Relaxed point defects in Cu2Ga2TeSe3 (C2)

Each is one defect in a periodic cell, named by the atoms that it adds and removes. Nearby atoms may have rearranged, and its site needn't be the most stable one. Unless it was free, the lattice is the bulk crystal's, which may come from another functional.

Te in place of one Cu atom (Cu11Ga12Se18Te7, charge +2, atomic moments summing to 0.8 μB), loosely relaxed in r2SCAN+rVV10:
48
Lattice="3.7685 -8.5193 5.0967 3.7685 8.5193 5.0967 -5.0549 0 10.2122" pbc="T T T"
Se 1.773 2.043 3.386
Se 1.229 -4.174 3.8
Te 0.191 0.534 4.912
Te 3.585 -1.359 5.034
Te 3.711 4.223 5.161
Cu 1.692 -2.903 5.777
Cu 1.667 2.639 5.812
Ga 4.332 -5.312 6.717
Se -0.074 -1.546 6.717
Ga 4.418 0.071 7.048
Ga 4.32 5.851 7.092
Se 2.489 -4.111 7.67
Se 2.555 1.481 7.73
Se 2.43 7.214 7.675
Ga 0.623 -5.571 8.148
Ga 0.588 5.804 8.209
Ga 0.631 0.119 8.395
Se 4.972 -1.377 8.928
Se -1.297 1.488 8.977
Cu -3.088 0.015 9.504
Cu 3.248 2.853 9.546
Cu 3.213 -2.861 9.578
Te 1.228 4.233 10.177
Te 1.218 -7.11 10.277
Te 1.251 -1.454 10.313
Cu -0.785 -2.856 10.861
Cu 5.564 -0.081 10.854
Cu -0.8 2.894 10.863
Se -2.585 -1.37 11.394
Se 3.822 1.485 11.419
Se 3.752 -4.222 11.465
Ga 1.942 0.171 12.184
Ga 1.861 -5.515 12.276
Ga 1.719 5.635 12.276
Se -0.073 -4.144 12.742
Se 0.056 1.575 12.695
Se -0.075 7.131 12.822
Ga -1.809 0.12 13.131
Ga -1.978 -5.566 13.265
Ga -2.002 5.748 13.341
Se 2.479 -1.323 14.014
Se 2.48 4.216 14.112
Cu 0.58 -2.69 14.518
Cu 0.634 2.798 14.669
Te -1.333 -7.115 15.229
Cu 3.022 -0.128 16.001
Se 1.238 -4.008 16.393
Se 1.264 1.429 16.519

Te in place of one Ga atom (Cu12Ga11Se18Te7, charge +1), loosely relaxed in r2SCAN+rVV10:
48
Lattice="3.7685 -8.5193 5.0967 3.7685 8.5193 5.0967 -5.0549 0 10.2122" pbc="T T T"
Se 1.234 -4.175 3.778
Se 1.321 1.173 4.036
Cu -0.632 -0.113 4.405
Te 3.689 4.239 5.045
Te 3.799 -7.019 5.192
Cu 1.673 -2.698 5.592
Cu 1.764 2.738 5.782
Se -0.085 -1.291 6.394
Ga 4.39 5.784 7.003
Ga 4.415 0.125 7.079
Te 4.419 -5.205 7.493
Se 2.054 -3.905 7.595
Se 2.5 7.184 7.585
Se 2.534 1.527 7.686
Ga 0.413 -5.54 8.249
Ga 0.626 0.138 8.237
Ga 0.618 5.79 8.18
Se 5.038 -1.351 8.921
Se -1.245 1.523 8.934
Cu 3.231 -2.89 9.445
Cu 3.259 2.842 9.537
Cu -3.058 0.084 9.609
Te 1.254 -7.066 10.155
Te 1.25 -1.429 10.212
Te 1.303 4.312 10.208
Cu -0.745 -2.864 10.85
Cu 5.574 0.043 10.834
Cu -0.59 2.784 10.861
Se -2.235 4.442 11.325
Se 3.765 -4.206 11.423
Se -2.526 -1.375 11.456
Se 3.746 1.507 11.461
Ga 1.886 -5.555 12.162
Ga 1.893 0.119 12.173
Ga 1.839 5.839 12.233
Se -0.001 -4.15 12.731
Se -0.013 1.486 12.77
Se 0.005 7.328 12.796
Ga -1.9 -5.523 13.342
Ga -1.835 -0.003 13.334
Ga -1.842 5.872 13.291
Se 2.552 -1.313 14.02
Se 2.327 4.331 14.088
Cu 0.795 -2.826 14.553
Cu 0.602 2.765 14.701
Te -1.212 -1.495 15.341
Cu 3.059 0.021 15.958
Se 1.261 1.481 16.608

Cu in place of one Se atom (Cu13Ga12Se17Te6, charge +1), relaxed in r2SCAN+rVV10:
48
Lattice="3.7685 -8.5193 5.0967 3.7685 8.5193 5.0967 -5.0549 0 10.2122" pbc="T T T"
Se 1.209 1.51 3.802
Cu -0.568 0.014 4.434
Te 3.766 -1.488 5.119
Te 3.798 -7.019 5.201
Cu 1.626 -2.736 5.579
Cu 1.799 2.769 5.736
Se -0.062 -1.338 6.382
Se 0.023 4.277 6.384
Ga 4.402 0.128 7.06
Ga 4.39 5.772 7.052
Ga 4.25 -5.306 7.186
Se 2.506 1.517 7.644
Se 2.508 7.184 7.648
Cu 2.512 -3.731 7.662
Ga 0.768 -5.308 8.094
Ga 0.609 0.128 8.225
Ga 0.621 5.778 8.24
Se -1.311 -4.214 8.935
Se 5.08 -1.327 8.906
Se -1.294 1.477 8.936
Se 4.99 4.268 8.906
Cu -3.092 0.008 9.578
Cu 3.213 2.763 9.553
Cu 3.388 -2.704 9.739
Te 1.226 -7.02 10.085
Te 1.229 -1.486 10.171
Te 1.243 4.228 10.227
Cu -0.793 -2.895 10.856
Cu 5.59 0.014 10.862
Cu -0.732 2.785 10.889
Se -2.543 -1.369 11.466
Se 3.804 1.505 11.487
Ga 1.854 -5.595 12.148
Ga 1.926 0.103 12.17
Ga 1.823 5.792 12.22
Se -0.023 -4.167 12.749
Se -0.024 1.455 12.753
Se -0.02 7.279 12.751
Ga -1.975 0.102 13.33
Ga -1.868 5.797 13.28
Ga -1.897 -5.6 13.351
Se 2.495 -1.366 14.035
Cu 0.736 -2.887 14.644
Cu 0.686 2.788 14.613
Te -1.286 4.233 15.271
Cu 3.057 0.01 15.922
Se 1.27 -4.206 16.561
Se 1.252 1.476 16.56

Cu in place of one Se atom (Cu13Ga12Se17Te6, charge -1), loosely relaxed in r2SCAN+rVV10:
48
Lattice="3.7685 -8.5193 5.0967 3.7685 8.5193 5.0967 -5.0549 0 10.2122" pbc="T T T"
Se 1.279 1.438 3.855
Cu -0.669 0.127 4.382
Te 3.602 -1.665 5.265
Te 3.847 -6.814 5.377
Cu 1.31 -3.082 5.804
Cu 1.823 2.766 5.764
Se -0.172 -1.268 6.301
Se 0.048 4.259 6.453
Ga 4.39 5.766 7.02
Ga 4.41 0.058 7.079
Ga 0.59 -5.007 7.646
Ga 4.418 -5.044 7.584
Se 2.507 1.469 7.647
Cu 2.526 -3.725 7.685
Se 2.51 7.183 7.651
Ga 0.596 0.064 8.196
Ga 0.626 5.768 8.274
Se 4.973 4.255 8.84
Se -1.274 1.464 8.923
Se 5.189 -1.251 8.983
Cu 3.192 2.769 9.529
Cu 3.649 -2.957 9.585
Cu -3.148 0.098 9.663
Te 1.194 -6.791 9.887
Te 1.374 -1.643 10.036
Te 1.252 4.247 10.267
Cu -0.722 -2.907 10.811
Cu 5.696 0.124 10.918
Cu -0.696 2.73 10.914
Se 3.743 1.432 11.432
Se -2.517 -1.396 11.465
Se -2.383 4.342 11.507
Ga 1.84 -5.627 12.093
Ga 1.918 -0.022 12.09
Ga 1.757 5.888 12.236
Se -0.022 -4.181 12.749
Se -0.025 7.423 12.742
Se -0.024 1.324 12.752
Ga -1.806 5.887 13.267
Ga -1.88 -5.635 13.395
Ga -1.957 -0.03 13.42
Se 2.474 -1.396 14.038
Se 2.343 4.336 13.985
Cu 0.651 2.73 14.586
Cu 0.658 -2.893 14.689
Te -1.293 4.248 15.235
Cu 3.129 0.117 15.816
Se 1.233 1.458 16.568

Cu in place of one Se atom (Cu13Ga12Se17Te6, charge -3), loosely relaxed in r2SCAN+rVV10:
48
Lattice="3.7685 -8.5193 5.0967 3.7685 8.5193 5.0967 -5.0549 0 10.2122" pbc="T T T"
Se 1.156 1.441 3.879
Cu -0.794 0.132 4.401
Te 3.743 4.32 5.08
Te 3.909 -6.824 5.349
Te 3.591 -1.619 5.253
Cu 1.355 -3.082 5.815
Cu 1.831 2.744 5.763
Se -0.198 -1.281 6.233
Se 0.083 4.246 6.519
Ga 4.409 5.85 7.04
Ga 4.423 0.042 7.107
Ga 0.57 -5.021 7.392
Ga 4.307 -5.016 7.569
Se 2.477 7.214 7.644
Se 2.532 1.457 7.671
Cu 2.401 -3.691 7.854
Ga 0.672 -0.083 8.188
Ga 0.564 5.827 8.323
Se 5.001 4.277 8.821
Se 5.259 -1.241 9.012
Se -1.175 1.408 8.951
Cu 3.975 -3.197 9.499
Cu 3.255 2.782 9.58
Te 1.56 -2.034 9.663
Cu -3.072 0.085 9.699
Te 1.141 -6.742 9.907
Te 1.256 4.239 10.254
Cu -0.63 -2.938 10.73
Cu 5.679 0.22 10.931
Cu -0.736 2.762 10.927
Se -2.416 -1.395 11.503
Se 3.675 1.396 11.471
Se -2.447 4.376 11.504
Ga 1.486 -0.075 11.863
Ga 1.882 -5.67 12.119
Ga 1.77 5.867 12.231
Se 0.023 -4.17 12.747
Se 0.021 7.421 12.772
Se -0.237 1.589 12.96
Ga -1.777 5.89 13.244
Ga -1.849 -5.613 13.394
Ga -2.006 0.093 13.458
Se 2.351 4.286 13.933
Se 2.453 -1.344 14.032
Cu 0.675 -2.832 14.684
Cu 0.648 2.827 14.776
Cu 3.153 0.079 15.836
Se 1.264 1.435 16.605

Cu in place of one Te atom (Cu13Ga12Se18Te5, charge -1), relaxed in r2SCAN+rVV10:
48
Lattice="3.7685 -8.5193 5.0967 3.7685 8.5193 5.0967 -5.0549 0 10.2122" pbc="T T T"
Se 1.319 -4.214 3.819
Se 1.323 1.53 3.993
Cu -0.503 0.051 4.45
Cu 1.756 -2.887 5.788
Cu 1.813 2.902 5.887
Se 0.005 -1.321 6.373
Ga 4.406 -5.974 6.905
Ga 4.399 0.171 6.997
Ga 4.447 5.795 7.117
Se 2.604 -4.223 7.597
Se 2.563 7.292 7.629
Se 2.5 1.539 7.723
Ga 0.662 -5.463 8.227
Ga 0.576 0.143 8.249
Ga 0.627 5.888 8.194
Se -1.278 -4.13 8.935
Se 5.031 -1.26 8.903
Se -1.324 1.567 8.946
Cu 3.256 -2.84 9.452
Cu -3.017 -0.001 9.533
Cu 3.242 2.926 9.538
Te 1.241 -7.057 10.201
Te 1.239 -1.453 10.199
Te 1.244 4.347 10.198
Cu -0.789 -2.833 10.939
Cu 5.495 -0.013 10.864
Cu -0.757 2.932 10.867
Se 3.757 -4.125 11.459
Se -2.562 -1.255 11.494
Se 3.807 1.561 11.456
Ga 1.821 -5.46 12.173
Ga 1.905 0.14 12.15
Ga 1.863 5.886 12.2
Se -0.017 1.538 12.677
Se -0.128 -4.222 12.794
Se -0.069 7.295 12.769
Ga -1.961 5.808 13.28
Ga -1.919 0.173 13.399
Ga -1.911 -5.979 13.491
Se 2.48 -1.326 14.024
Cu 0.663 2.903 14.514
Cu 0.724 -2.888 14.604
Cu -1.285 -7.255 15.308
Te -1.286 -1.463 15.302
Te -1.289 4.319 15.303
Cu 2.982 0.046 15.949
Se 1.158 1.53 16.407
Se 1.169 -4.203 16.581

Cu in place of one Te atom (Cu13Ga12Se18Te5, charge -3), loosely relaxed in r2SCAN+rVV10:
48
Lattice="3.7685 -8.5193 5.0967 3.7685 8.5193 5.0967 -5.0549 0 10.2122" pbc="T T T"
Se 1.315 -4.213 3.668
Se 1.245 1.502 3.802
Cu -0.531 0.006 4.402
Te 3.76 -1.514 5.091
Te 3.723 4.351 5.114
Cu 2.414 -5.538 5.57
Cu 1.714 -3.023 5.712
Cu 1.776 2.828 5.768
Ga 4.582 -6.472 6.315
Se -0.003 -1.349 6.343
Ga 4.432 0.136 6.984
Ga 4.356 5.926 7.132
Se 2.463 7.456 7.46
Se 2.487 -4.171 7.685
Se 2.522 1.52 7.669
Ga 0.635 5.935 8.127
Ga 0.609 0.123 8.214
Ga 0.581 -5.436 8.307
Se 5.082 -1.197 8.944
Se -1.24 1.53 8.936
Se -1.35 -4.135 9.009
Cu 3.259 -2.72 9.5
Cu 3.297 2.928 9.543
Cu -3.332 0.422 9.695
Te 1.263 4.359 10.133
Te 1.238 -7.066 10.239
Te 1.185 -1.434 10.262
Cu 5.882 0.53 10.568
Cu -0.729 2.934 10.875
Cu -0.801 -2.908 11.08
Se 3.755 -4.143 11.432
Se -2.571 -1.24 11.44
Se 3.738 1.581 11.525
Ga 1.826 -5.462 12.227
Ga 1.834 0.184 12.212
Ga 1.853 5.848 12.199
Se -0.073 1.566 12.777
Se -0.168 -4.376 12.917
Se 0.011 7.269 12.85
Ga -1.946 5.806 13.24
Ga -1.967 0.118 13.402
Ga -1.431 -6.775 13.937
Se 2.476 -1.337 14.036
Cu 0.75 -2.934 14.607
Cu 0.633 2.86 14.687
Cu 2.994 -0.013 16.009
Se 1.155 -4.239 16.586
Se 1.227 1.501 16.593

Cu in place of one Te atom (Cu13Ga12Se18Te5, charge -2, atomic moments summing to 0.7 μB), loosely relaxed in r2SCAN+rVV10:
48
Lattice="3.7685 -8.5193 5.0967 3.7685 8.5193 5.0967 -5.0549 0 10.2122" pbc="T T T"
Se 1.282 -4.21 3.704
Se 1.259 1.512 3.774
Cu -0.521 0.014 4.382
Te 3.756 -1.506 5.095
Te 3.744 4.318 5.129
Cu 2.455 -5.51 5.606
Cu 1.701 -2.99 5.727
Cu 1.776 2.82 5.764
Se -0.017 -1.335 6.34
Ga 4.41 0.131 7.003
Ga 4.369 5.909 7.132
Se 2.48 7.441 7.452
Se 2.506 -4.208 7.654
Se 2.494 1.52 7.68
Ga 0.648 5.93 8.126
Ga 0.581 0.116 8.226
Ga 0.579 -5.46 8.286
Se -1.342 -4.14 8.994
Se 5.07 -1.214 8.95
Se -1.286 1.524 8.955
Cu 3.269 -2.754 9.502
Cu 3.238 2.942 9.539
Cu -3.404 0.426 9.715
Te 1.24 -7.076 10.224
Te 1.184 -1.473 10.243
Te 1.239 4.384 10.165
Cu 5.891 0.535 10.525
Cu -0.725 2.914 10.883
Cu -0.812 -2.929 11.071
Se 3.753 -4.158 11.441
Se -2.572 -1.251 11.437
Se 3.782 1.573 11.475
Ga -4.096 2.128 11.457
Ga 1.823 -5.479 12.223
Ga 1.872 0.148 12.177
Ga 1.841 5.882 12.223
Se -0.032 1.546 12.765
Se -0.184 -4.4 12.928
Se -0.025 7.316 12.878
Ga -1.939 5.807 13.29
Ga -1.945 0.112 13.388
Ga -1.53 -6.639 13.919
Se 2.477 -1.347 14.022
Cu 0.734 -2.928 14.595
Cu 0.659 2.839 14.684
Cu 2.993 -0.02 15.987
Se 1.196 -4.197 16.583
Se 1.232 1.487 16.622

Cu in place of one Ga atom (Cu13Ga11Se18Te6, charge -2), relaxed in r2SCAN+rVV10:
48
Lattice="3.7685 -8.5193 5.0967 3.7685 8.5193 5.0967 -5.0549 0 10.2122" pbc="T T T"
Se 1.274 -4.172 3.814
Se 1.218 1.521 3.822
Cu -0.517 0.003 4.43
Te 3.733 4.286 5.079
Te 3.796 -7.033 5.176
Cu 1.765 -2.846 5.788
Cu 1.778 2.79 5.764
Se -0.019 -1.324 6.378
Cu 4.425 -5.524 7.119
Ga 4.411 0.098 7.08
Ga 4.413 5.814 7.057
Se 2.522 -4.161 7.617
Se 2.508 7.226 7.636
Se 2.527 1.527 7.666
Ga 0.654 -5.458 8.215
Ga 0.609 0.142 8.231
Ga 0.617 5.818 8.212
Se 5.021 -1.368 8.925
Se -1.314 -4.18 8.951
Se -1.272 1.514 8.954
Cu 3.2 -2.87 9.489
Cu 3.268 2.84 9.537
Cu -3.102 0.037 9.557
Te 1.238 -7.078 10.185
Te 1.246 -1.409 10.214
Te 1.273 4.27 10.197
Cu 5.584 0.017 10.819
Cu -0.759 -2.836 10.881
Cu -0.745 2.887 10.889
Se 3.767 -4.183 11.456
Se -2.531 -1.315 11.49
Se 3.78 1.511 11.487
Ga 1.874 -5.547 12.179
Ga 1.871 0.171 12.183
Ga 1.871 5.824 12.194
Se -0.026 -4.154 12.753
Se -0.049 1.533 12.757
Se -0.008 7.234 12.769
Ga -1.923 5.782 13.225
Ga -1.893 -5.622 13.381
Ga -1.996 0.17 13.398
Se 2.499 -1.327 14.024
Cu 0.742 -2.861 14.647
Cu 0.656 2.841 14.638
Te -1.273 -1.443 15.307
Cu 3.025 0.004 15.975
Se 1.209 -4.198 16.564
Se 1.219 1.497 16.559

Cu in place of one Ga atom (Cu13Ga11Se18Te6, charge -1, atomic moments summing to 0.8 μB), relaxed in r2SCAN+rVV10:
48
Lattice="3.7685 -8.5193 5.0967 3.7685 8.5193 5.0967 -5.0549 0 10.2122" pbc="T T T"
Se 1.256 -4.172 3.832
Se 1.222 1.521 3.818
Cu -0.517 0.011 4.43
Te 3.748 4.267 5.08
Te 3.786 -7.032 5.191
Cu 1.76 -2.832 5.796
Cu 1.777 2.793 5.758
Se -0.019 -1.323 6.37
Cu 4.449 -5.515 7.111
Ga 4.408 0.108 7.084
Ga 4.411 5.801 7.059
Se 2.538 -4.161 7.594
Se 2.515 7.222 7.641
Se 2.512 1.53 7.668
Ga 0.664 -5.489 8.199
Ga 0.601 0.138 8.232
Ga 0.613 5.823 8.21
Se -1.289 -4.191 8.947
Se 5.023 -1.371 8.925
Se -1.294 1.515 8.963
Cu 3.205 -2.879 9.477
Cu 3.243 2.845 9.539
Cu -3.108 0.027 9.57
Te 1.243 -7.08 10.188
Te 1.244 -1.429 10.205
Te 1.254 4.28 10.203
Cu 5.587 0.004 10.823
Cu -0.76 -2.842 10.878
Cu -0.757 2.888 10.889
Se 3.768 -4.183 11.456
Se -2.531 -1.322 11.487
Se 3.782 1.5 11.466
Ga 1.868 -5.541 12.179
Ga 1.877 0.154 12.179
Ga 1.877 5.818 12.202
Se -0.045 1.531 12.745
Se -0.035 -4.151 12.763
Se -0.001 7.247 12.77
Ga -1.901 5.791 13.25
Ga -1.909 -5.61 13.383
Ga -1.987 0.167 13.386
Se 2.496 -1.322 14.031
Cu 0.73 -2.844 14.647
Cu 0.675 2.831 14.626
Te -1.277 -1.429 15.308
Cu 3.023 0.011 15.976
Se 1.218 -4.164 16.562
Se 1.222 1.502 16.567

Ga in place of one Se atom (Cu12Ga13Se17Te6, charge +1), relaxed in r2SCAN+rVV10:
48
Lattice="3.7685 -8.5193 5.0967 3.7685 8.5193 5.0967 -5.0549 0 10.2122" pbc="T T T"
Se 1.263 1.452 3.829
Cu -0.595 0.029 4.367
Te 3.727 4.211 5.059
Te 3.791 -1.541 5.152
Te 3.803 -6.955 5.264
Cu 1.606 -2.707 5.616
Cu 1.761 2.768 5.76
Se -0.134 -1.308 6.332
Ga 4.386 5.744 7.036
Ga 4.414 0.108 7.082
Ga 4.502 -5.284 7.264
Ga 2.434 -3.92 7.596
Se 2.5 1.495 7.63
Se 2.509 7.161 7.624
Ga 0.454 -5.346 8
Ga 0.593 0.11 8.185
Ga 0.622 5.756 8.21
Se 5.125 -1.309 8.934
Se -1.296 1.474 8.902
Se 4.999 4.285 8.914
Cu 3.383 -2.791 9.548
Cu 3.23 2.768 9.512
Cu -3.115 0.035 9.589
Te 1.215 -6.976 10.002
Te 1.216 -1.583 10.076
Te 1.267 4.218 10.193
Cu -0.811 -2.924 10.838
Cu 5.622 0.038 10.881
Cu -0.673 2.729 10.861
Se 3.763 -4.225 11.433
Se 3.729 1.421 11.418
Se -2.556 -1.389 11.451
Se -2.359 4.326 11.453
Ga 1.841 -5.596 12.108
Ga 1.894 -0.007 12.111
Ga 1.761 5.807 12.184
Se -0.029 -4.177 12.732
Se -0.024 1.377 12.719
Se -0.029 7.328 12.738
Ga -1.955 0.031 13.334
Ga -1.827 5.819 13.291
Ga -1.892 -5.598 13.366
Se 2.506 -1.39 14.014
Se 2.281 4.306 14.018
Cu 0.748 -2.913 14.623
Cu 0.597 2.701 14.604
Cu 3.06 0.038 15.878
Se 1.242 1.473 16.574

Ga in place of one Se atom (Cu12Ga13Se17Te6, charge +3), loosely relaxed in r2SCAN+rVV10:
48
Lattice="3.7685 -8.5193 5.0967 3.7685 8.5193 5.0967 -5.0549 0 10.2122" pbc="T T T"
Se 1.266 -4.166 3.809
Ga 1.105 1.591 4.136
Cu -0.636 -0.102 4.523
Cu 1.832 -2.803 5.713
Cu 1.809 3.014 6.017
Se 0.047 -1.355 6.381
Ga 4.519 0.107 7.022
Ga 4.453 5.807 7.033
Ga 4.422 -5.45 7.107
Se 2.501 -4.047 7.626
Se 2.566 1.488 7.612
Se 2.591 7.281 7.618
Ga 0.615 -5.496 8.142
Ga 0.628 0.148 8.235
Ga 0.67 5.875 8.224
Se -1.282 -4.176 8.929
Se 5.041 -1.3 8.938
Se -1.25 1.526 8.937
Cu 3.214 -2.766 9.477
Cu -3.048 0.023 9.533
Cu 3.263 2.837 9.484
Te 1.31 -7.023 10.16
Te 1.247 -1.383 10.219
Te 1.277 4.268 10.164
Cu -0.731 -2.836 10.831
Cu 5.609 0.056 10.832
Cu -0.718 2.874 10.861
Se 3.74 -4.071 11.42
Se -2.488 -1.324 11.438
Se 3.79 1.513 11.418
Ga 1.919 -5.519 12.2
Ga 1.895 0.168 12.191
Ga 1.866 5.802 12.17
Se -0.007 -4.125 12.708
Se -0.054 1.542 12.728
Se 0.012 7.247 12.752
Ga -1.897 -5.533 13.328
Ga -1.972 0.137 13.335
Ga -1.899 5.858 13.31
Se 2.531 -1.301 14.05
Cu 0.778 -2.867 14.564
Cu 0.732 2.81 14.573
Te -1.271 4.24 15.244
Te -1.219 -7.05 15.337
Te -1.206 -1.454 15.269
Cu 3.09 0.029 15.956
Se 1.273 -4.126 16.54
Se 1.309 1.53 16.53

Ga in place of one Se atom (Cu12Ga13Se17Te6, charge -1), relaxed in r2SCAN+rVV10:
48
Lattice="3.7685 -8.5193 5.0967 3.7685 8.5193 5.0967 -5.0549 0 10.2122" pbc="T T T"
Se 1.298 -4.156 3.771
Ga 1.143 1.641 4.134
Cu -0.622 -0.041 4.565
Te 3.687 4.173 5.018
Cu 1.828 -2.749 5.657
Cu 1.739 2.895 6.064
Se 0.014 -1.344 6.414
Ga 4.446 0.093 7
Ga 4.443 5.773 6.975
Ga 4.504 -5.516 7.262
Se 2.477 -4.039 7.537
Se 2.622 7.277 7.65
Se 2.591 1.497 7.76
Ga 0.669 -5.472 8.156
Ga 0.635 0.147 8.25
Ga 0.659 5.923 8.25
Se -1.284 -4.212 8.912
Se 5.07 -1.335 8.895
Se -1.247 1.521 8.932
Cu 3.24 -2.815 9.44
Cu -3.053 0.014 9.549
Cu 3.324 2.882 9.57
Te 1.249 -7.018 10.184
Te 1.274 -1.408 10.214
Te 1.304 4.298 10.171
Cu -0.698 -2.887 10.824
Cu 5.656 0.001 10.814
Cu -0.69 2.879 10.856
Se -2.489 -1.411 11.399
Se 3.764 -4.047 11.486
Se 3.854 1.498 11.453
Ga 1.935 -5.509 12.187
Ga 1.911 0.201 12.158
Ga 1.884 5.814 12.192
Se 0.018 -4.141 12.724
Se -0.01 1.514 12.691
Se 0.002 7.235 12.753
Ga -1.903 5.795 13.239
Ga -1.866 -5.565 13.337
Ga -2.162 0.271 13.259
Se 2.528 -1.262 14.035
Cu 0.744 -2.799 14.571
Cu 0.681 2.818 14.566
Te -1.224 -1.371 15.197
Te -1.214 -7.016 15.346
Cu 3.037 0.045 15.983
Se 1.284 -4.131 16.471
Se 1.247 1.54 16.542

Ga in place of one Se atom (Cu12Ga13Se17Te6, charge -3), relaxed in r2SCAN+rVV10:
48
Lattice="3.7685 -8.5193 5.0967 3.7685 8.5193 5.0967 -5.0549 0 10.2122" pbc="T T T"
Se 1.292 -4.112 3.735
Ga 1.056 1.508 4.203
Cu -0.613 -0.092 4.391
Te 3.743 4.235 5.083
Cu 1.785 -2.734 5.663
Cu 1.809 2.864 5.935
Se -0.044 -1.313 6.362
Ga 4.518 5.903 6.93
Ga 4.416 0.075 7.027
Ga 4.525 -5.6 7.387
Se 2.464 -4.062 7.524
Se 2.523 7.204 7.587
Se 2.591 1.529 7.747
Ga 0.677 -5.486 8.207
Ga 0.646 0.149 8.201
Ga 0.569 5.884 8.152
Se 5.072 -1.357 8.906
Se -1.23 1.523 8.927
Se -1.263 -4.216 8.977
Cu 3.256 -2.873 9.441
Cu -3.045 0.029 9.564
Cu 3.31 2.921 9.559
Te 1.208 -7.106 10.178
Te 1.324 -1.388 10.186
Te 1.298 4.351 10.157
Cu 5.653 0.023 10.801
Cu -0.648 -2.852 10.859
Cu -0.671 2.903 10.863
Se 3.772 -4.171 11.43
Se -2.369 -1.3 11.442
Se 3.87 1.534 11.452
Ga 1.916 -5.568 12.139
Ga 1.939 0.219 12.152
Ga 1.902 5.801 12.23
Se 0.028 -4.164 12.741
Se 0.059 1.557 12.696
Se -0.001 7.225 12.783
Ga -1.897 -5.57 13.345
Ga -2.146 0.449 13.306
Ga -1.89 5.768 13.265
Se 2.478 -1.252 14.033
Cu 0.709 -2.796 14.595
Cu 0.683 2.826 14.613
Te -1.265 -1.345 15.209
Te -1.209 -6.994 15.359
Cu 3.01 0.005 16.015
Se 1.268 -4.14 16.495
Se 1.218 1.508 16.564

Ga in place of one Se atom (Cu12Ga13Se17Te6, charge -2, atomic moments summing to 0.6 μB), relaxed in r2SCAN+rVV10:
48
Lattice="3.7685 -8.5193 5.0967 3.7685 8.5193 5.0967 -5.0549 0 10.2122" pbc="T T T"
Se 1.298 -4.133 3.76
Ga 1.1 1.559 4.165
Cu -0.626 -0.053 4.476
Te 3.72 4.21 5.056
Cu 1.805 -2.731 5.664
Cu 1.773 2.884 5.998
Se -0.022 -1.324 6.387
Ga 4.426 0.085 7.021
Ga 4.478 5.832 6.959
Ga 4.513 -5.564 7.326
Se 2.472 -4.05 7.527
Se 2.574 7.244 7.618
Se 2.585 1.515 7.753
Ga 0.675 -5.476 8.182
Ga 0.634 0.15 8.226
Ga 0.63 5.898 8.202
Se -1.274 -4.21 8.939
Se 5.072 -1.35 8.903
Se -1.242 1.525 8.931
Cu 3.246 -2.848 9.439
Cu -3.047 0.019 9.555
Cu 3.319 2.901 9.563
Te 1.211 -7.058 10.184
Te 1.296 -1.401 10.196
Te 1.301 4.317 10.164
Cu -0.679 -2.866 10.841
Cu 5.657 0.015 10.804
Cu -0.684 2.889 10.863
Se -2.438 -1.356 11.426
Se 3.765 -4.105 11.461
Se 3.867 1.517 11.451
Ga 1.922 -5.538 12.161
Ga 1.934 0.204 12.15
Ga 1.89 5.81 12.209
Se 0.021 -4.15 12.732
Se 0.041 1.534 12.692
Se 0 7.232 12.765
Ga -1.88 -5.565 13.341
Ga -2.137 0.366 13.282
Ga -1.894 5.781 13.253
Se 2.513 -1.27 14.025
Cu 0.728 -2.801 14.587
Cu 0.687 2.823 14.593
Te -1.24 -1.355 15.205
Te -1.207 -7.005 15.347
Cu 3.012 0.016 15.993
Se 1.274 -4.138 16.487
Se 1.227 1.523 16.557

Ga in place of one Te atom (Cu12Ga13Se18Te5, charge +3), relaxed in r2SCAN+rVV10:
48
Lattice="3.7685 -8.5193 5.0967 3.7685 8.5193 5.0967 -5.0549 0 10.2122" pbc="T T T"
Se 1.235 1.425 3.807
Se 1.239 -4.217 3.852
Cu -0.589 -0.006 4.452
Te 3.749 4.229 5.075
Cu 1.74 -2.779 5.682
Cu 1.743 2.807 5.725
Se -0.014 -1.313 6.362
Ga 4.318 0.192 7.018
Ga 4.41 5.758 7.056
Ga 4.527 -5.27 7.478
Se 2.461 -4.126 7.54
Se 2.554 7.226 7.643
Se 2.43 1.561 7.654
Ga 0.601 -5.566 8.224
Ga 0.597 5.829 8.19
Ga 0.567 0.119 8.254
Se -1.269 -4.166 8.926
Se 5.026 -1.3 8.873
Se -1.357 1.515 8.969
Cu 3.251 -2.901 9.46
Cu -3.009 -0.141 9.481
Cu 3.187 2.858 9.513
Te 1.224 -7.089 10.201
Te 1.263 -1.472 10.184
Te 1.22 4.293 10.185
Cu -0.745 -2.864 10.899
Cu 5.475 -0.128 10.881
Cu -0.733 2.829 10.871
Se 3.758 -4.179 11.444
Se 3.826 1.516 11.401
Se -2.546 -1.34 11.458
Ga 1.925 0.098 12.135
Ga 1.861 -5.534 12.166
Ga 1.907 5.818 12.165
Se 0.032 1.518 12.702
Se -0.064 7.252 12.689
Se -0.038 -4.155 12.799
Ga -1.934 -5.58 13.299
Ga -1.855 0.144 13.291
Ga -1.901 5.8 13.318
Se 2.499 -1.325 14.021
Cu 0.694 2.872 14.544
Cu 0.711 -2.799 14.613
Ga -1.43 -7.702 14.881
Te -1.29 -1.407 15.28
Cu 2.944 0.068 15.933
Se 1.251 -4.175 16.531
Se 1.17 1.53 16.521
